Relaxed structures: amorphous Ni64W36

A learned potential made each cell by melting and quenching, and DFT then relaxed it at 0 K.

A cell of the glass, with its volume free (Ni64W36), relaxed in r2SCAN:
100
Lattice="10.7663 0 0 0 10.7663 0 0 0 10.7663" pbc="T T T"
W 2.354 1.071 0.102
Ni 0.051 10.74 0.146
Ni 4.721 0.01 0.338
Ni 7.7 4.803 0.274
Ni 2.771 3.655 0.439
W 4.991 5.21 0.378
Ni 6.299 3.048 0.475
W 4.465 8.224 0.571
W 0.301 2.624 0.673
W 7.026 7.25 0.731
W 1.874 9.177 0.954
Ni 9.831 4.756 1.21
W 2.756 6.164 1.475
Ni 8.068 9.372 1.508
W 6.814 0.851 1.569
Ni 4.398 2.095 1.568
Ni 9.43 7.131 1.604
Ni 9.242 0.823 2.004
Ni 8.292 3.137 1.963
Ni 10.339 9.294 2.013
Ni 1.153 4.482 2.237
Ni 0.835 0.468 2.319
W 3.318 10.75 2.445
Ni 2.132 2.332 2.491
Ni 0.975 7.377 2.501
W 5.699 9.191 2.564
Ni 3.55 4.181 2.727
W 7.89 5.404 2.748
W 5.305 6.217 2.795
Ni 3.327 8.114 2.91
W 5.916 3.437 3.031
Ni 10.441 2.629 3.147
Ni 7.544 7.815 3.4
Ni 10.398 5.664 3.471
Ni 7.824 10.304 3.632
Ni 5.706 0.728 3.782
Ni 1.468 9.409 3.822
Ni 9.96 8.037 3.997
W 8.048 2.128 4.062
Ni 2.294 5.889 4.067
W 10.098 10.555 4.288
W 3.756 2.06 4.369
Ni 1.472 1.059 4.574
Ni 3.877 9.807 4.587
W 1.346 3.641 4.662
Ni 4.74 7.434 4.737
Ni 9.38 4.185 4.927
Ni 6.896 4.76 5.037
Ni 8.568 6.432 4.989
W 4.258 4.6 5.104
Ni 6.258 9.215 5.109
Ni 5.94 2.536 5.448
Ni 2.49 7.864 5.363
Ni 10.032 1.991 5.495
W 0.175 6.288 5.85
W 7.64 0.405 6.023
Ni 0.362 8.783 5.993
W 8.63 8.659 6.07
Ni 4.994 0.375 6.15
W 6.466 6.962 6.494
W 2.239 10.263 6.468
Ni 8.016 3.101 6.593
Ni 2.16 4.848 6.694
Ni 3.979 6.435 6.739
Ni 10.297 0.14 6.826
Ni 1.361 1.944 6.764
Ni 4.243 8.845 6.863
W 3.707 2.502 7.014
W 10.558 3.733 7.151
W 8.604 5.464 7.28
W 5.698 4.354 7.355
Ni 6.475 9.437 7.504
Ni 6.191 1.823 7.659
W 2.004 7.576 7.722
Ni 10.134 7.678 7.966
W 8.665 1.52 8.297
Ni 8.741 9.841 8.285
W 4.684 0.034 8.537
Ni 2.446 0.885 8.519
Ni 0.64 5.638 8.458
Ni 7.786 7.708 8.573
W 0.551 9.781 8.695
W 5.096 7.541 8.843
Ni 1.731 3.319 8.919
W 3.546 5.001 8.853
Ni 7.321 3.475 9.017
Ni 0.138 1.546 9.063
Ni 6.67 5.765 9.154
Ni 2.957 9.326 9.367
Ni 9.888 3.9 9.473
W 4.452 2.562 9.606
Ni 6.581 1.172 9.841
W 9.341 6.228 9.93
Ni 2.833 6.956 9.995
Ni 0.654 7.626 10.128
W 6.68 9.424 10.078
Ni 9.305 8.649 10.358
Ni 8.607 0.14 10.47
Ni 8.671 2.353 10.668
Ni 1.02 5.173 10.672

A cell of the glass, with its volume free (Ni64W36), relaxed in r2SCAN:
100
Lattice="10.7734 0 0 0 10.7734 0 0 0 10.7734" pbc="T T T"
Ni 10.731 7.329 0.072
Ni 8.526 0.264 0.279
Ni 4.479 5.795 0.305
W 9.098 3.279 0.61
W 0.581 5.011 0.665
Ni 2.282 6.892 0.661
W 8.489 8.156 0.765
Ni 0.83 2.317 1.071
W 6.494 1.759 1.177
W 3.575 2.181 1.399
W 5.648 8.338 1.483
Ni 5.182 3.964 1.587
Ni 2.079 0.258 1.675
Ni 2.744 4.693 1.719
Ni 7.028 6.077 1.736
Ni 3.175 8.899 1.747
W 10.419 10.117 1.82
Ni 7.326 10.207 1.998
Ni 9.07 1.512 2.256
W 9.566 5.768 2.318
W 4.813 0.05 2.493
W 0.701 7.763 2.527
W 3.823 6.676 2.719
Ni 7.665 3.592 2.789
Ni 10.361 3.439 2.864
Ni 1.862 3.062 3.15
W 8.613 8.235 3.225
Ni 5.767 5.048 3.489
Ni 0.411 0.994 3.571
Ni 6.995 1.239 3.627
Ni 5.09 2.638 3.66
Ni 2.979 1.211 3.835
W 1.249 5.388 3.791
Ni 6.196 7.335 3.817
W 2.093 9.786 3.884
Ni 8.904 10.643 3.888
Ni 3.555 4.583 3.983
Ni 4.283 8.777 3.995
Ni 6.54 9.602 4.037
W 7.925 5.734 4.371
Ni 10.613 9.296 4.499
W 9.072 2.32 4.748
Ni 10.235 7 4.762
Ni 2.237 7.446 4.783
Ni 9.978 4.618 4.853
W 5.045 0.588 5.291
Ni 0.774 2.762 5.31
Ni 4.448 6.574 5.272
Ni 3.193 2.848 5.436
Ni 7.969 8.024 5.571
Ni 6.751 2.353 5.71
W 5.337 4.353 5.804
W 7.672 10.606 5.944
Ni 10.328 0.496 5.958
Ni 5.635 8.622 6.019
Ni 3.559 9.687 6.108
W 2.035 0.838 6.341
Ni 2.731 5.143 6.28
Ni 1.335 9.164 6.347
Ni 8.131 4.18 6.358
Ni 6.611 6.275 6.358
Ni 0.886 6.758 6.708
Ni 9.201 6.268 6.862
W 9.794 8.852 6.872
W 0.327 4.463 7.012
Ni 4.723 2.502 7.117
Ni 8.61 1.93 7.2
W 3.252 7.488 7.305
Ni 0.209 2.079 7.667
Ni 7.171 9.023 7.729
W 6.294 0.784 7.881
W 2.55 3.155 7.931
Ni 6.674 3.372 8.031
Ni 3.685 0.739 8.122
Ni 5.634 7.339 8.152
Ni 4.903 9.536 8.206
Ni 0.511 10.564 8.223
W 4.729 5.04 8.418
Ni 8.782 10.662 8.405
Ni 7.422 5.638 8.462
Ni 2.575 9.566 8.5
Ni 0.657 8.091 8.654
W 9.066 3.782 8.783
Ni 10.473 5.839 8.973
W 2.214 5.87 8.996
W 8.73 7.705 8.981
Ni 7.598 1.833 9.626
Ni 0.69 3.539 9.572
W 4.919 2.357 9.749
W 10.338 1.319 9.95
Ni 2.143 1.442 9.953
W 4.063 7.935 10.002
Ni 10.022 9.527 10.061
W 6.61 9.766 10.176
Ni 3.064 3.855 10.313
Ni 6.511 6.977 10.285
W 6.71 4.289 10.478
Ni 8.703 5.751 10.646
W 4.126 10.592 10.614
W 1.55 9.325 10.712

A cell of the glass, with its volume free (Ni64W36), relaxed in r2SCAN:
100
Lattice="10.7719 0 0 0 10.7719 0 0 0 10.7719" pbc="T T T"
Ni 5.891 5.589 0.158
Ni 0.96 1.459 0.346
Ni 2.655 10.443 0.325
Ni 3.64 2.055 0.424
Ni 8.419 2.818 0.407
Ni 7.352 0.8 0.571
Ni 6.47 9.417 0.648
W 9.017 9.691 0.619
W 1.993 7.901 0.677
W 6.073 3.036 0.78
Ni 0.245 5.78 0.754
W 8.469 5.31 0.934
Ni 4.225 8.899 0.921
Ni 10.509 3.47 1.226
Ni 3.96 4.354 1.151
Ni 0.549 9.796 1.412
W 5.248 0.445 1.83
W 4.431 6.746 1.871
W 6.996 7.387 1.857
W 9.548 1.169 2.064
W 2.008 3.09 2.073
Ni 2.19 5.65 2.113
Ni 9.422 7.534 2.17
Ni 3.02 0.836 2.376
Ni 6.193 4.846 2.43
Ni 7.658 10.133 2.62
Ni 8.489 3.662 2.673
Ni 2.662 9.333 2.669
Ni 0.962 7.582 2.845
Ni 4.496 2.86 2.956
Ni 5.402 9.01 3.027
W 10.514 5.301 3.075
Ni 0.901 0.573 3.167
W 6.912 1.981 3.179
Ni 10.059 9.538 3.506
Ni 8.177 5.975 3.603
Ni 3.92 5.203 3.764
Ni 5.848 6.719 3.963
W 10.447 2.746 4.091
Ni 3.599 7.705 4.14
Ni 1.709 4.224 4.174
Ni 2.521 2.012 4.342
W 7.923 8.424 4.385
Ni 6.267 10.747 4.511
Ni 10.162 7.206 4.624
W 8.816 0.568 4.68
W 6.079 4.161 4.742
W 3.562 10.456 4.79
W 1.376 8.915 4.88
Ni 8.459 4.056 5.057
Ni 4.935 1.851 5.182
W 1.953 6.312 5.27
W 5.528 8.631 5.546
W 0.611 0.644 5.571
Ni 10.515 5.019 5.641
Ni 7.262 6.206 5.843
W 3.605 3.812 5.931
Ni 7.247 2.174 6.031
Ni 1.202 3.059 6.128
Ni 9.945 9.216 6.114
W 4.697 6.165 6.157
Ni 9.667 2.593 6.544
Ni 2.772 1.371 6.618
Ni 3.215 8.21 6.58
Ni 9.324 6.853 6.825
Ni 7.716 8.774 6.889
W 6.312 0.156 7.075
Ni 6.205 4.287 7.31
W 0.803 7.555 7.332
Ni 1.545 10.014 7.346
Ni 4.044 10.34 7.336
W 9.128 0.356 7.459
Ni 8.641 4.522 7.459
Ni 4.906 2.154 7.559
Ni 2.757 5.896 7.754
W 0.577 4.602 7.883
Ni 5.439 8.475 7.936
Ni 2.701 3.302 8.114
W 7.224 6.734 8.232
W 0.584 1.692 8.403
Ni 4.983 5.983 8.625
Ni 9.472 8.61 8.626
W 7.621 2.208 8.695
W 3.002 0.987 9.082
W 3.063 8.463 9.064
W 7.433 10.024 9.246
W 9.636 6.04 9.274
Ni 9.844 3.482 9.507
W 4.666 3.738 9.476
Ni 7.445 4.5 9.541
Ni 1.292 6.58 9.525
W 0.68 9.939 9.617
Ni 4.843 10.024 9.709
Ni 5.604 1.371 9.754
Ni 9.503 0.969 10.02
Ni 5.528 7.714 10.142
W 1.666 4.042 10.328
Ni 3.432 6.079 10.384
Ni 8.013 7.593 10.408
Ni 10.426 7.882 10.731

A cell of the glass, with its volume free (Ni64W36), relaxed in r2SCAN:
100
Lattice="10.7661 0 0 0 10.7661 0 0 0 10.7661" pbc="T T T"
W 8.873 0.069 0.228
Ni 10.699 2.011 0.193
Ni 0.54 10.409 0.183
Ni 4.405 8.726 0.443
Ni 9.564 4.281 0.452
Ni 6.758 9.658 0.595
W 6.559 1.416 0.722
Ni 2.09 6.894 0.678
Ni 10.648 8.207 0.702
Ni 2.376 2.289 0.9
Ni 5.265 5.385 0.97
Ni 7.235 4.062 1.141
Ni 6.533 7.406 1.416
W 8.853 6.54 1.475
Ni 2.192 9.033 1.455
Ni 4.101 0.302 1.633
W 2.73 4.762 1.636
Ni 8.807 2.277 1.66
W 4.841 3.103 1.712
Ni 0.339 5.682 1.873
Ni 8.668 9.042 2.113
Ni 10.14 0.427 2.278
W 4.214 7.188 2.327
W 0.413 3.048 2.367
W 1.697 0.603 2.674
W 5.726 9.485 2.741
Ni 7.645 0.381 2.783
Ni 7.036 2.659 3.101
W 8.984 4.443 3.108
W 0.23 8.797 3.107
Ni 3.065 2.709 3.245
Ni 1.971 6.897 3.158
W 6.474 5.267 3.353
Ni 5.262 1.062 3.561
Ni 3.98 5.057 3.693
Ni 8.148 7.197 3.668
W 3.08 9.312 3.732
Ni 1.542 4.555 3.877
W 9.42 1.985 4.305
W 10.551 6.325 4.338
Ni 9.437 10.324 4.266
Ni 5.925 7.554 4.404
Ni 7.453 9.393 4.438
Ni 5.359 3.247 4.589
Ni 3.196 0.824 4.69
Ni 1.182 2.281 4.713
Ni 3.649 7.236 5.008
Ni 7.652 3.663 5.145
Ni 1.426 8.032 5.223
Ni 5.189 9.828 5.174
W 0.865 10.626 5.366
W 7.095 0.978 5.461
Ni 5.36 5.53 5.644
W 3.262 3.553 5.679
W 9.524 8.263 5.716
W 10.204 4.152 5.838
Ni 2.006 5.713 5.803
W 8.002 6.055 5.908
Ni 4.836 1.452 6.253
W 3.036 9.7 6.517
Ni 7.296 8.866 6.674
Ni 9.381 10.645 6.715
Ni 2.363 1.575 6.77
Ni 0.137 1.891 6.872
W 5.112 7.711 6.88
W 6.158 3.725 7.068
W 8.518 2.325 7.208
W 10.757 6.362 7.241
Ni 0.598 8.796 7.226
Ni 2.636 7.383 7.407
Ni 5.535 10.155 7.476
W 1.661 4.175 7.749
Ni 3.984 5.312 7.708
Ni 8.554 4.913 8.044
Ni 6.336 5.988 8.009
Ni 3.936 2.917 8.059
Ni 8.504 7.384 8.181
Ni 3.696 0.566 8.343
Ni 1.262 10.664 8.338
W 6.079 1.633 8.523
W 7.78 10.439 8.649
Ni 10.307 3.538 8.794
Ni 3.927 8.881 8.834
Ni 9.965 1.007 8.893
Ni 10.037 9.192 9.118
Ni 6.317 8.271 9.154
W 1.755 2.091 9.253
Ni 2.053 5.953 9.272
W 1.568 8.345 9.505
Ni 5.768 3.955 9.69
W 10.227 6.281 9.837
W 4.374 6.635 9.842
W 8.15 2.674 9.877
Ni 5.294 10.543 9.922
Ni 3.423 4.161 10.119
W 7.412 5.854 10.145
Ni 4.31 1.934 10.324
Ni 8.395 8.237 10.475
W 2.824 10.65 10.455
Ni 1.062 4.248 10.637

A cell of the glass, with its volume free (Ni64W36), relaxed in r2SCAN:
100
Lattice="10.7764 0 0 0 10.7764 0 0 0 10.7764" pbc="T T T"
W 6.529 2.259 0.199
Ni 0.754 6.048 0.405
Ni 7.306 10.461 0.367
Ni 10.118 3.86 0.545
Ni 0.006 8.231 0.89
Ni 4.857 10.484 1.05
Ni 7.754 4.369 1.193
Ni 8.617 2.034 1.304
Ni 5.331 4.423 1.272
W 6.829 6.818 1.382
W 2.81 3.561 1.507
Ni 8.564 8.579 1.484
Ni 3.009 6.065 1.582
Ni 4.482 8.023 1.559
W 10.255 10.696 1.559
Ni 4.706 2.074 1.748
W 2.177 9.069 1.816
Ni 0.266 2.231 1.938
W 2.438 0.849 2.007
Ni 9.578 6.412 2.219
Ni 0.807 4.782 2.328
Ni 6.79 0.754 2.435
Ni 6.448 9.09 2.487
Ni 1.177 7.049 2.893
W 9.422 3.958 2.954
Ni 5.006 5.938 2.964
W 6.668 3.104 3.128
Ni 10.565 8.838 3.212
Ni 4.164 9.896 3.282
Ni 7.477 5.579 3.389
Ni 9.037 1.746 3.627
Ni 4.296 3.597 3.629
W 8.497 10.138 3.608
Ni 0.368 0.47 3.843
Ni 3.439 7.584 3.765
Ni 8.362 7.778 3.806
Ni 4.992 1.331 3.966
W 1.558 2.929 3.953
W 2.565 5.327 4.071
Ni 2.817 0.906 4.517
W 5.902 7.774 4.529
W 1.951 9.395 4.515
W 10.354 5.843 4.561
Ni 7.184 1.089 4.931
Ni 8.031 3.904 5.083
W 5.695 5.225 5.221
Ni 5.424 10.208 5.238
Ni 10.328 2.936 5.33
Ni 1.622 7.21 5.568
Ni 9.479 0.574 5.661
W 10.197 8.789 5.65
Ni 3.532 3.834 5.949
W 8.131 6.501 5.934
Ni 3.854 8.516 5.938
W 5.676 2.748 5.996
W 7.587 9.5 6.078
Ni 0.981 0.129 6.198
Ni 3.749 6.262 6.215
Ni 1.892 2.216 6.322
W 1.189 4.675 6.361
W 3.532 0.068 6.719
Ni 9.505 4.484 6.932
W 8.223 2.247 6.957
Ni 10.572 6.708 7.026
Ni 6.233 0.687 7.234
Ni 7.039 4.569 7.282
Ni 5.308 9.351 7.645
W 6.351 7.091 7.738
W 1.693 8.893 7.671
Ni 8.814 8.166 7.753
Ni 4.086 2.049 7.935
W 10.687 2.31 7.904
W 10.06 10.406 7.98
W 4.52 4.885 8.095
Ni 1.995 6.339 8.055
Ni 2.371 3.566 8.265
Ni 1.851 0.827 8.39
Ni 3.98 7.509 8.398
Ni 8.633 5.982 8.461
Ni 6.216 2.793 8.607
Ni 7.365 9.675 8.664
W 0.194 4.9 9.043
Ni 7.975 1.079 9.117
Ni 3.503 9.839 9.204
W 10.659 7.691 9.299
W 8.655 3.541 9.402
Ni 5.582 0.394 9.483
W 6.635 5.163 9.83
Ni 7.744 7.698 9.96
Ni 4.381 3.461 10.127
Ni 2.614 5.04 10.113
W 5.522 8.73 10.195
Ni 9.316 9.652 10.178
Ni 9.984 1.296 10.292
W 1.264 2.716 10.338
W 1.106 10.199 10.266
W 3.412 1.223 10.392
W 2.461 7.721 10.375
Ni 4.657 6.359 10.494
Ni 9.137 5.988 10.753

A cell of the glass, with its volume free (Ni64W36), relaxed in r2SCAN:
100
Lattice="10.7693 0 0 0 10.7693 0 0 0 10.7693" pbc="T T T"
Ni 8.646 5.831 0.042
Ni 0.898 6.624 0.197
Ni 9.591 10.025 0.151
Ni 3.45 6.821 0.389
W 6.032 6.109 0.518
Ni 5.254 8.399 0.547
Ni 4.613 0.042 0.557
Ni 5.103 2.679 0.565
Ni 7.779 8.315 0.591
Ni 9.187 3.456 0.696
Ni 0.811 8.932 0.729
W 7.151 10.674 0.964
W 2.422 4.777 1.158
Ni 7.26 2.321 1.431
Ni 9.875 7.547 1.48
Ni 9.389 1.1 1.554
W 3.082 1.897 1.631
W 3.118 9.091 1.557
Ni 1.041 0.287 1.763
W 0.624 2.779 1.868
Ni 7.505 4.762 2.01
W 10.197 5.247 2.163
W 4.71 4.256 2.441
Ni 5.473 1.148 2.522
Ni 4.465 7.073 2.545
W 1.598 7.141 2.604
W 8.997 9.57 2.649
Ni 7.746 7.134 2.734
W 5.933 9.209 2.804
Ni 8.97 2.939 2.978
Ni 3.459 0.016 3.156
Ni 7.554 0.599 3.696
Ni 10.059 0.904 3.746
W 2.296 3.993 3.672
W 1.035 9.573 3.665
Ni 1.634 1.529 3.768
W 6.605 3.131 3.767
W 6.166 5.828 4.099
W 9.78 7.457 4.104
Ni 4.071 2.17 4.191
Ni 3.215 8.715 4.328
Ni 0.65 5.553 4.445
Ni 0.023 3.231 4.53
W 8.82 4.934 4.451
W 3.387 6.186 4.701
Ni 7.606 8.911 4.724
W 5.35 10.65 4.911
Ni 5.323 8.051 5.003
Ni 9.892 9.714 5.214
Ni 8.561 2.344 5.269
Ni 1.241 7.632 5.339
Ni 2.51 0.189 5.351
W 4.486 4.018 5.752
Ni 7.79 6.78 5.827
Ni 6.186 2.089 5.86
Ni 2.023 2.728 5.899
W 0.181 1.069 5.97
W 7.988 0.116 6.253
Ni 7.06 4.355 6.253
Ni 10.148 6.162 6.313
Ni 5.554 6.293 6.503
Ni 4.011 1.586 6.631
Ni 9.738 3.792 6.731
W 1.671 5.111 6.678
Ni 1.188 9.511 6.696
Ni 3.867 9.8 6.715
W 3.257 7.551 7.024
W 9.287 8.378 7.15
W 6.238 8.594 7.222
W 5.822 0.363 7.691
W 7.787 2.379 7.817
Ni 3.988 5.359 7.817
Ni 0.842 7.406 7.776
W 1.981 0.83 7.895
Ni 3.048 3.31 7.98
W 8.38 5.63 7.986
Ni 9.895 1.199 8.068
Ni 0.759 3.024 8.113
Ni 5.465 3.136 8.123
Ni 10.702 5.44 8.585
Ni 6.139 5.425 8.697
W 8.298 10.118 8.822
Ni 0.284 9.895 8.984
Ni 4.774 7.376 9.08
Ni 3.948 9.738 9.067
Ni 9.421 3.58 9.158
Ni 7.297 7.445 9.217
Ni 2.245 5.691 9.253
W 3.929 1.52 9.425
W 2.192 8.257 9.561
W 9.797 7.751 9.673
Ni 6.162 9.606 9.678
Ni 6.33 1.347 9.857
Ni 8.612 1.479 10.139
W 7.106 3.771 10.149
Ni 2.189 2.996 10.212
Ni 4.324 4.601 10.17
W 0.239 1.487 10.319
Ni 2.217 10.715 10.439
Ni 0.336 4.403 10.61
